Relaxed structures: amorphous Ge31As19Se32Te18

A learned potential made each cell by melting and quenching, and DFT then relaxed it at 0 K.

A cell of the glass, with its volume free (As18Ge30Se31Te17), relaxed in r2SCAN+rVV10:
96
Lattice="14.1671 0 0 0 14.1671 0 0 0 14.1671" pbc="T T T"
Ge 13.722 2.23 0.064
Se 5.562 11.65 0.412
Te 5.271 3.097 0.501
Se 11.974 0.725 0.598
Se 1.736 1.381 0.558
Se 9.347 4.516 0.556
Te 9.44 10.852 0.749
Ge 13.703 9.478 0.854
As 2.356 3.678 1.096
Ge 4.574 6.735 1.291
As 6.714 8.024 1.348
Te 13.688 4.404 1.526
Se 13.003 11.636 1.595
Ge 7.886 5.768 1.869
Ge 10.896 3.575 2.28
As 5.654 4.833 2.377
Se 2.781 7.506 2.646
Te 4.216 0.05 2.66
Se 7.425 2.009 2.932
Se 13.827 8.553 3.025
As 1.993 11.105 3.426
As 2.692 3.379 3.528
As 10.229 13.856 3.454
Te 14.05 0.441 3.637
Se 11.171 5.541 3.805
Te 6.395 8.929 3.767
As 13.705 10.848 3.789
Te 8.03 12.417 3.76
As 9.552 2.023 4.038
Ge 8.941 6.153 4.04
Ge 0.174 3.301 4.093
Ge 6.36 0.198 4.189
Ge 2.513 5.718 4.25
Se 10.431 9.64 4.159
Ge 2.253 13.433 4.18
Ge 5.818 3.241 4.833
As 8.591 8.365 5.08
Se 2.843 9.943 5.336
Te 0.126 6.178 5.439
Te 7.754 4.837 5.93
Se 4.154 5.752 5.992
Te 10.747 13.361 6.06
As 13.12 0.398 6.229
Ge 11.054 10.626 6.234
Se 6.141 1.071 6.32
Te 11.857 2.727 6.297
Se 2.659 13.692 6.482
Ge 3.609 11.566 6.92
Se 13.237 10.106 6.968
Se 5.996 11.194 6.979
As 1.405 2.911 7.286
As 1.156 6.954 7.711
Ge 2.667 5.063 7.76
Se 9.353 10.064 7.753
As 8.609 2.652 7.981
As 13.385 3.242 8.388
Se 7.036 7.448 8.613
Se 11.681 7.009 8.838
Te 5.91 3.409 8.904
Ge 13.608 5.67 8.889
Ge 12.524 9.292 9.138
Se 9.576 4.461 9.198
Ge 5.494 10.584 9.231
Se 3.244 11.361 9.278
Te 12.461 13.477 9.277
Te 2.292 1.555 9.427
Te 8.398 0.52 9.617
As 3.947 5.199 9.774
Ge 7.448 5.352 9.759
Ge 10.538 10.681 9.835
As 5.655 8.348 10.344
Se 0.445 9.258 10.326
Ge 0.057 0.609 10.688
Se 6.888 11.791 10.89
Ge 10.347 13.255 11.008
As 9.632 8.686 11.147
Ge 2.815 3.641 11.323
Te 0.354 5.093 11.401
Ge 7.401 9.491 11.677
As 7.228 1.701 11.778
Ge 13.381 2.749 11.851
Se 11.077 3.218 11.894
Ge 0.242 10.942 12.009
Te 4.841 0.621 12.104
Se 7.317 5.906 12.093
Se 1.243 13.157 12.092
Ge 4.679 12.061 12.273
Ge 5.174 4.677 12.438
Se 12.181 11.565 12.598
Ge 10.638 0.974 12.716
Ge 10.789 9.624 13.075
Se 3.785 6.548 13.271
Se 8.414 0.754 13.637
Se 12.297 7.97 13.825
Se 1.53 9.914 13.757
Ge 7.145 10.013 14.073

A cell of the glass, with its volume free (As20Ge32Se33Te19), relaxed in r2SCAN+rVV10:
104
Lattice="14.5973 0 0 0 14.5973 0 0 0 14.5973" pbc="T T T"
Te 8.516 1.257 0.452
Te 13.06 8.813 0.54
Se 5.45 10.057 0.52
Ge 10.965 2.461 0.728
Te 0.888 12.265 0.74
Se 3.244 0.918 0.839
Ge 12.535 6.106 0.816
As 10.788 13.629 1.271
As 12.56 0.714 1.495
Se 9.418 8.481 1.475
Ge 0.883 8.099 1.695
Se 8.045 12.095 1.975
Ge 4.147 13.587 2.09
As 4.596 3.625 2.271
Te 10.478 4.245 2.53
Te 11.977 11.729 2.525
Te 0.431 2.809 2.644
Te 6.586 5.09 2.712
Ge 9.671 10.526 2.743
Se 6.105 14.579 3.237
Se 11.913 0.874 3.812
Se 13.899 6.324 3.797
Se 4.205 7.19 3.777
Se 4.831 10.962 3.827
Te 0.808 9.72 3.878
Ge 5.409 2.093 4.005
Ge 2.48 3.975 3.968
Ge 12.76 4.113 4.104
Ge 3.031 13.901 4.379
Se 7.714 7.924 4.476
Ge 14.158 1.172 4.552
Te 0.466 13.402 4.744
Ge 5.54 8.887 4.755
Ge 2.239 7.849 4.985
Ge 9.228 9.667 5.029
As 7.471 2.778 5.156
As 1.022 5.706 5.347
As 11.498 8.822 5.547
Te 3.272 1.801 5.629
As 4.27 12.179 5.859
Te 12.277 11.193 6.271
Se 13.596 2.603 6.411
Te 11.081 5.229 6.569
Se 8.174 11.118 6.585
As 7.291 0.678 6.694
As 2.197 11.084 6.769
Te 9.932 0.205 7.145
Ge 6.508 3.945 7.086
As 5.187 9.153 7.142
As 2.792 8.739 7.239
Se 4.337 4.962 7.39
Ge 10.142 12.179 7.414
Se 7.789 5.934 7.484
As 11.126 7.603 7.713
Ge 5.674 6.899 7.879
Ge 10.461 3.195 8.347
As 13.529 7.235 8.277
Ge 14.269 1.69 8.531
Se 6.726 2.08 8.583
As 2.392 14.044 8.738
Se 14.306 9.417 8.874
Te 14.352 13.719 8.972
Se 1.663 2.756 9.22
Te 2.985 11.585 9.24
Se 12.498 2.593 9.918
Te 10.43 11.637 10.02
Se 9.328 4.424 10.165
Ge 11.734 0.042 10.325
Ge 5.921 7.483 10.265
Ge 12.605 10.133 10.365
As 12.831 6.344 10.516
Se 2.128 6.391 10.616
Se 8.171 8.088 10.772
Se 9.19 0.594 10.936
Ge 4.53 2.441 10.911
Ge 3.061 0.295 10.98
Se 4.616 9.174 11.331
Se 5.807 5.375 11.408
Se 11.61 8.209 11.385
Ge 0.783 3.237 11.59
Ge 9.464 2.861 11.922
Ge 0.197 6.894 11.949
Se 13.923 11.276 11.979
Se 0.955 0.633 12.216
Ge 3.626 5.624 12.301
Se 3.648 12.943 12.373
Se 6.061 1.34 12.537
Se 12.387 0.085 12.756
Se 3.037 3.39 12.847
Se 7.091 12.606 12.821
Ge 14.54 9.197 13.006
Ge 8.995 14.001 13.047
As 11.627 3.264 13.084
As 7.856 7.536 13.087
As 7.455 3.074 13.416
Te 10.696 5.674 13.448
Ge 5.514 8.429 13.406
As 11.097 12.837 13.532
As 9.293 9.429 13.874
Ge 2.239 14.023 13.929
Te 0.273 5.411 14.095
Se 3.866 6.895 14.29
Te 2.091 9.99 14.339
Ge 7.534 11.007 14.527

A cell of the glass, with its volume free (As18Ge30Se31Te17), relaxed in r2SCAN+rVV10:
96
Lattice="14.1325 0 0 0 14.1325 0 0 0 14.1325" pbc="T T T"
Ge 9.915 2.777 0.129
As 9.441 0.385 0.549
As 0.022 7.404 0.719
Se 9.519 10.816 0.652
Se 6.35 2.191 0.828
Se 3.465 5.441 0.968
As 5.43 8.303 1.214
As 6.684 4.556 1.268
Ge 11.617 11.796 1.349
Se 6.292 12.035 1.296
Ge 12.951 9.596 1.425
Ge 2.006 3.684 1.611
As 3.944 12.052 1.744
Te 9.284 4.644 1.803
Se 0.169 0.65 1.892
Ge 12.977 2.618 1.89
Se 14.11 4.632 2.494
Se 11.285 8.258 2.628
Ge 4.143 9.788 2.727
Te 7.463 7.84 2.789
Ge 10.001 0.442 2.924
Ge 6.42 1.894 3.199
Se 2.15 8.574 3.268
Ge 0.393 10.251 3.306
Se 11.152 12.55 3.611
Ge 2.931 2.764 3.746
As 8.12 10.252 3.721
Se 1.468 12.291 3.746
Se 4.363 0.879 3.85
As 6.648 4.319 3.792
Te 11.407 2.395 3.936
Se 7.935 0.214 4.1
Ge 13.666 14.023 4.192
Te 4.219 4.863 4.611
As 5.866 10.121 4.799
Ge 11.439 8.696 4.911
Te 1.006 2.216 5.423
Se 13.238 10.235 5.445
Se 9.28 9.417 5.706
Se 11.955 6.591 5.867
Te 5.539 12.391 6.06
As 3.753 7.791 6.368
As 6.127 8.233 6.397
Ge 0.714 8.325 6.458
Ge 2.683 12.346 6.725
As 8.065 2.325 7.052
Se 10.448 1.87 7.257
Se 2.634 9.803 7.293
As 8.513 4.812 7.43
Ge 2.236 3.011 7.648
Se 0.034 13.35 7.632
Te 4.711 2.214 7.696
Se 1.724 5.322 7.89
Te 9.369 11.985 8.037
Ge 12.093 7.006 8.217
Ge 4.019 6.099 8.254
Ge 6.589 12.053 8.53
Ge 10.391 3.79 8.675
Se 12.591 4.776 8.837
Se 9.841 7.695 8.791
Te 6.335 9.37 8.764
Te 13.882 8.638 8.962
Se 7.155 5.362 9.346
Se 3.252 12.491 9.346
Te 7.37 1.539 9.47
Ge 1.329 13.924 9.522
Ge 12.621 12.495 9.615
As 1.504 2.196 9.856
Ge 9.187 13.835 9.9
Ge 9.031 9.907 10.14
Ge 3.952 1.862 10.24
Te 3.71 7.594 10.474
Ge 9.077 6.141 10.574
Te 11.451 0.605 10.657
Ge 4.876 13.703 10.968
As 10.489 4.153 11.11
Te 11.601 10.21 11.38
Se 0.137 13.192 11.42
As 1.61 6.579 11.622
Te 4.932 3.852 11.668
Se 8.143 12.563 11.709
Se 8.643 3.151 12.272
Se 5.005 10.401 12.321
Te 8.529 7.618 12.605
Te 1.088 10.409 12.719
Ge 10.204 11.951 12.768
Ge 2.797 4.716 12.858
Se 3.312 13.894 12.886
Se 12.622 6.629 13.224
Ge 11.047 8.505 13.514
Ge 3.288 11.613 13.479
Se 1.554 2.761 13.598
As 2.04 8.083 13.577
Se 12.222 3.033 13.798
As 11.628 13.684 13.791
As 6.594 10.066 14.046

A cell of the glass, with its volume free (As20Ge32Se33Te19), relaxed in r2SCAN+rVV10:
104
Lattice="14.3862 0 0 0 14.3862 0 0 0 14.3862" pbc="T T T"
Se 12.015 0.481 0.012
As 1.427 5.56 0.125
Ge 6.177 0.402 0.742
Te 13.498 4.376 0.914
As 8.861 11.96 1.03
As 2.945 9.235 1.149
Ge 9.979 14.221 1.05
Ge 13.638 13.663 1.219
As 5.61 6.648 1.266
Se 3.543 11.548 1.375
As 13.119 11.245 1.455
As 10.237 4.21 1.696
Se 2.911 4.845 1.945
Te 7.809 7.845 1.945
Se 6.885 12.797 2.092
Ge 7.875 4.072 2.452
Ge 0.968 2.322 2.563
Ge 7.326 1.656 2.791
Te 3.63 1.35 2.857
Se 9.757 1.097 3.117
Ge 9.532 10.812 3.178
Se 13.804 0.331 3.339
Se 10.864 8.793 3.276
Te 0.49 10.759 3.342
Te 4.125 8.572 3.399
Ge 13.642 5.049 3.457
Ge 2.504 6.53 3.585
As 0.18 7.333 3.601
Te 11.058 5.331 3.971
Ge 1.518 13.355 4.02
Te 7.417 6.105 4.075
Se 7.474 10.359 4.39
Se 11.068 12.106 4.464
Se 0.37 3.404 4.726
Ge 4.58 0.627 5.101
Ge 8.83 13.802 5.097
Se 6.877 1.378 5.208
Ge 11.587 9.883 5.333
Se 4.406 12.633 5.448
Se 3.142 5.656 5.692
As 13.982 10.13 5.944
Ge 11.411 3.27 6.137
As 0.019 7.633 6.061
Se 0.669 13.571 6.387
Se 8.991 3.773 6.473
Te 10.879 0.384 6.712
As 2.539 7.768 6.656
Ge 8.065 10.236 6.671
Se 3.566 1.852 6.885
As 9.567 7.047 6.979
Ge 2.767 12.924 7.184
As 10.244 9.387 7.403
Se 7.818 12.526 7.475
Se 6.269 8.874 7.575
Se 12.494 4.78 7.815
As 6.434 4.707 8.082
Se 2.698 10.762 8.197
As 10.114 12.752 8.245
Ge 7.535 6.978 8.432
As 4.04 0.154 8.52
Se 13.034 10.453 8.457
Ge 13.384 0.821 8.846
As 8.546 3.564 8.806
As 10.604 5.823 8.873
Se 2.561 6.739 8.889
Te 7.377 1.123 9.221
Ge 0.104 7.373 9.431
Ge 0.675 11 9.43
Se 0.886 2.512 9.787
As 11.621 7.743 10.085
Te 4.906 4.22 10.151
Se 8.701 10.495 10.179
Ge 9.508 14.086 10.242
Ge 2.348 0.638 10.25
Se 5.932 12.495 10.495
Ge 3.39 8.723 10.564
Ge 6.209 10.009 10.632
Te 0.291 13.338 10.645
Te 11.497 1.318 10.739
Se 7.743 7.003 10.863
Se 0.858 9.221 11.067
Ge 9.557 8.526 11.206
Ge 6.239 2.321 11.501
Se 14.378 5.765 11.573
Ge 12.064 6.264 11.99
Ge 8.676 12.425 12.022
Se 3.121 11.607 12.077
Ge 0.106 3.233 12.177
Te 3.957 0.985 12.288
Se 3.715 7.038 12.339
Te 10.503 4.25 12.489
Te 11.244 11.524 12.663
Ge 5.277 12.616 12.869
Se 2.306 3.661 13.28
Te 6.587 10.045 13.446
As 10.062 9.354 13.513
Te 8.445 1.028 13.709
Ge 4.731 8.326 14.031
Se 0.06 10.532 13.977
Ge 1.931 11.999 14.056
Te 11.978 7.644 14.242
Te 6.916 4.632 14.369
As 9.462 5.93 14.358
Se 1.216 14.249 14.368

A cell of the glass, with its volume free (As18Ge30Se31Te17), relaxed in r2SCAN+rVV10:
96
Lattice="14.1802 0 0 0 14.1802 0 0 0 14.1802" pbc="T T T"
Se 12.919 3.407 0.051
Ge 11.655 8.491 0.165
As 6.354 0.638 0.842
Se 4.778 7.139 0.824
Ge 6.657 12.298 0.751
Ge 3.034 3.089 1.039
Ge 7.995 6.128 1.296
Te 11.672 11.034 1.286
Te 4.387 11.114 1.337
Ge 0.078 11.316 1.442
Se 8.61 1.007 1.518
Se 1.195 9.199 1.647
Ge 7.895 9.175 1.799
Se 12.584 0.106 2.006
Ge 13.375 2.438 2.14
Te 10.11 7.66 2.327
Te 8.456 11.668 2.512
Se 1.445 2.24 2.757
As 13.986 6.273 2.805
Se 5.062 0.662 2.885
As 2.193 5.461 3.098
As 0.314 13.155 3.137
Ge 8.323 1.714 3.805
As 0.487 8.436 3.842
Te 9.758 3.926 3.867
Se 6.481 8.378 3.9
Ge 12.248 3.307 4.191
Te 5.496 4.684 4.171
As 2.772 7.552 4.373
As 5.904 10.672 4.673
Te 2.598 11.627 4.718
Se 12.936 12.251 4.715
Ge 5.984 1.982 4.766
As 13.386 5.321 5.018
Se 9.32 14.023 5.021
As 1.501 4.333 5.204
Se 9.231 6.648 6.117
Ge 7.56 8.325 6.094
As 7.942 10.76 6.127
Te 2.974 0.661 6.213
Te 12.749 1.734 6.219
Se 11.634 9.704 6.225
As 4.079 9.817 6.235
Ge 0.455 11.421 6.165
As 5.113 13.292 6.36
Ge 4.577 5.493 6.486
As 2.251 6.328 6.507
Ge 10.354 0.968 6.843
As 13.886 9.106 6.828
Se 8.91 2.815 7.318
Ge 10.662 7.938 7.495
Te 5.676 7.636 7.727
As 6.999 13.858 7.877
As 4.518 11.553 7.987
Ge 3.35 2.406 8.087
Se 5.163 3.925 8.216
As 6.985 11.401 8.337
Se 12.418 6.664 8.449
Te 0.992 3.289 8.539
Te 0.664 12.602 8.499
Se 10.494 13.483 8.564
Se 2.439 9.12 9.051
Ge 0.215 10.101 9.062
Se 9.641 8.79 9.475
Ge 9.183 3.111 9.636
Se 8.336 5.285 9.754
Ge 6.038 0.068 10.131
Se 3.782 1.08 10.114
Ge 11.64 7.818 10.408
Se 11.34 2.623 10.499
Ge 10.536 0.316 10.784
Ge 2.318 7.845 11.019
Ge 1.045 4.041 11.112
Se 0.455 6.437 11.096
Se 4.326 6.589 11.108
Te 13.098 9.805 11.276
Te 7.957 1.421 11.385
Ge 3.264 2.961 11.766
Se 5.241 12.702 11.775
Ge 9.001 5.875 11.967
Te 6.332 9.311 11.989
Se 11.391 6.156 12.071
Ge 14.001 1.985 12.523
As 7.331 11.736 12.564
Se 2.325 9.494 12.745
Se 5.336 3.684 12.842
Te 11.029 12.741 13.02
Se 9.705 9.464 13.082
Ge 4.027 5.651 13.287
Ge 8.092 7.731 13.345
Se 2.237 1.428 13.367
Se 0.862 12.406 13.668
Ge 13.237 14.015 13.712
Ge 4.401 9.181 13.816
Te 8.836 4.127 13.86
Se 1.865 5.003 13.9

A cell of the glass, with its volume free (As20Ge32Se33Te19), relaxed in r2SCAN+rVV10:
104
Lattice="14.5056 0 0 0 14.5056 0 0 0 14.5056" pbc="T T T"
Ge 5.903 1.583 0.018
As 6.923 3.832 0.243
Se 5.366 8.575 0.263
As 1.312 1.726 0.81
Se 10.686 4.298 0.757
Ge 1.122 7.755 0.805
As 10.287 13.64 0.944
As 11.019 8.234 1.015
Se 13.453 12 1.033
Se 2.067 10.121 1.111
As 8.879 2.876 1.498
As 4.672 0.583 1.876
Se 14.434 3.386 1.863
As 3.295 2.641 2.009
Ge 8.251 10.574 2.234
Se 2.446 6.524 2.447
Te 13.45 8.565 2.362
Te 5.85 4.858 2.459
Ge 10.625 6.14 2.489
Ge 13.926 13.941 2.563
Se 2.026 13.031 2.65
Te 11.299 0.653 2.804
Se 6.507 12.174 2.809
As 7.912 14.191 2.764
Se 7.75 8.363 2.881
As 13.146 6.038 2.968
Ge 3.538 10.977 3.078
Te 10.316 11.149 3.642
As 6.162 1.156 3.782
Ge 5.56 8.946 3.85
Te 8.101 4.993 4.124
Te 14.495 2.423 4.257
As 2.607 2.203 4.356
Ge 2.678 7.373 4.646
Ge 9.539 13.498 4.595
Ge 2.708 14.231 4.561
Te 13.43 12.506 4.851
Se 2.254 9.782 4.986
Se 4.953 6.887 5.138
Ge 5.093 13.99 5.345
Ge 13.399 6.303 5.398
Ge 7.236 12.539 5.698
As 10.3 7.753 6.036
Se 8.403 1.527 6.105
As 12.628 8.589 6.065
Ge 0.838 13.748 6.117
Ge 7.16 3.559 6.162
Te 6.43 10.056 6.233
Se 12.208 4.378 6.325
Ge 11.586 14.136 6.305
Te 1.308 6.069 6.404
As 4.643 3.498 6.454
Ge 3.801 10.97 6.829
Se 0.249 1.284 7.185
Ge 10.644 5.783 7.426
Te 4.561 0.985 7.507
As 8.375 4.827 7.937
Se 11.615 12.285 7.89
Te 9.3 9.099 8.018
Se 1.463 12.474 8.006
As 6.687 6.612 8.343
Se 13.404 8.845 8.324
Se 7.678 13.037 8.284
Ge 8.362 0.842 8.403
Te 4.552 5 8.586
Se 3.554 9.206 8.581
Se 10.676 1.427 8.7
Ge 1.933 0.265 8.816
Ge 9.668 11.779 9.293
Ge 11.389 8.412 9.51
Se 11.288 6.032 9.735
Te 6.843 2.228 9.967
Se 1.043 5.515 10.022
Te 4.483 13.015 10.228
As 8.719 4.034 10.265
Se 13.412 13.843 10.324
Ge 4.332 10.381 10.465
Ge 11.239 0.259 10.695
Ge 13.818 4.051 10.759
Te 7.372 6.314 10.897
Te 6.845 9.56 10.947
Se 1.266 2.252 11.321
Se 9.671 13.21 11.36
Te 11.358 9.498 11.886
Se 2.699 9.568 11.981
Ge 0.039 0.347 12.154
Ge 1.223 6.492 12.31
Te 11.241 2.136 12.614
Ge 3.641 13.649 12.609
Se 4.121 1.491 12.848
Se 1.392 13.146 13.144
Se 7.421 0.28 13.243
Se 13.935 4.81 13.305
As 11.235 7.262 13.267
Se 3.11 5.058 13.367
Ge 1.446 3.445 13.501
Ge 7.34 9.13 13.524
As 12.136 13.082 13.907
Te 8.687 6.878 13.978
Ge 3.805 10.165 13.978
As 13.093 0.912 14.056
Se 4.935 12.255 14.056
Ge 9.347 1.08 14.335
Se 8.584 10.967 14.381
